Relaxed crystal structures

LuCuSe2 (P3m1), relaxed in r2SCAN:
{"group": "P3m1", "cell": {"a": 4.017, "c": 6.361}, "sites": [["Lu", "1a", 0, 0, 0], ["Se", "1b", "1/3", "2/3", 0.2327], ["Cu", "1b", "1/3", "2/3", 0.6128], ["Se", "1c", "2/3", "1/3", 0.7322]]}

Lu2Se3 (Cmcm), relaxed in r2SCAN:
{"group": "Cmcm", "cell": {"a": 3.858, "b": 12.849, "c": 9.877}, "sites": [["Lu", "4a", 0, 0, 0], ["Lu", "4c", 0, 0.753, 0.25], ["Se", "4c", 0, 0.0973, 0.25], ["Se", "8f", 0, 0.3545, 0.071]]}

LuIrSe3 (Pnma), relaxed in r2SCAN:
{"group": "Pnma", "cell": {"a": 6.97, "b": 9.319, "c": 6.435}, "sites": [["Ir", "4b", 0, 0, 0.5], ["Lu", "4c", 0.1203, 0.25, 0.9458], ["Se", "4c", 0.4594, 0.25, 0.1516], ["Se", "8d", 0.3182, 0.0622, 0.6695]]}

LaIrSe3 (Pnma), relaxed in r2SCAN:
{"group": "Pnma", "cell": {"a": 7.451, "b": 9.598, "c": 6.3}, "sites": [["Ir", "4b", 0, 0, 0.5], ["La", "4c", 0.1094, 0.25, 0.9233], ["Se", "4c", 0.4662, 0.25, 0.1269], ["Se", "8d", 0.3153, 0.0405, 0.655]]}

Lu2MgSe4 (Cmmm), relaxed in r2SCAN:
{"group": "Cmmm", "cell": {"a": 8.071, "b": 10.872, "c": 3.979}, "sites": [["Mg", "2a", 0, 0, 0], ["Lu", "4f", 0.25, 0.25, 0.5], ["Se", "4h", 0.2301, 0, 0.5], ["Se", "4i", 0, 0.2588, 0]]}

Lu2Se3 (Pnma), relaxed in r2SCAN:
{"group": "Pnma", "cell": {"a": 10.898, "b": 3.922, "c": 10.906}, "sites": [["Lu", "4c", 0.9863, 0.25, 0.3124], ["Lu", "4c", 0.3074, 0.25, 0.5027], ["Se", "4c", 0.0456, 0.25, 0.8736], ["Se", "4c", 0.8825, 0.25, 0.5559], ["Se", "4c", 0.2242, 0.25, 0.1914]]}

LuIrSe3 (Pnma), relaxed in r2SCAN:
{"group": "Pnma", "cell": {"a": 8.392, "b": 3.88, "c": 12.605}, "sites": [["Ir", "4c", 0.1809, 0.25, 0.0396], ["Lu", "4c", 0.4181, 0.25, 0.8281], ["Se", "4c", 0.3153, 0.25, 0.2179], ["Se", "4c", 0.1433, 0.25, 0.4918], ["Se", "4c", -0.0192, 0.25, 0.8959]]}

LuIrSe3 (R-3), relaxed in r2SCAN:
{"group": "R-3", "cell": {"a": 6.727, "c": 17.297}, "sites": [["Lu", "6c", 0, 0, 0.345], ["Ir", "6c", 0, 0, 0.164], ["Se", "18f", 0.3285, 0.0225, 0.2421]]}

LuRhSe3 (Pnma), relaxed in r2SCAN:
{"group": "Pnma", "cell": {"a": 8.33, "b": 3.861, "c": 12.7}, "sites": [["Rh", "4c", 0.1775, 0.25, 0.0414], ["Lu", "4c", 0.426, 0.25, 0.8277], ["Se", "4c", 0.3112, 0.25, 0.2183], ["Se", "4c", 0.1456, 0.25, 0.4902], ["Se", "4c", 0.9847, 0.25, 0.8944]]}
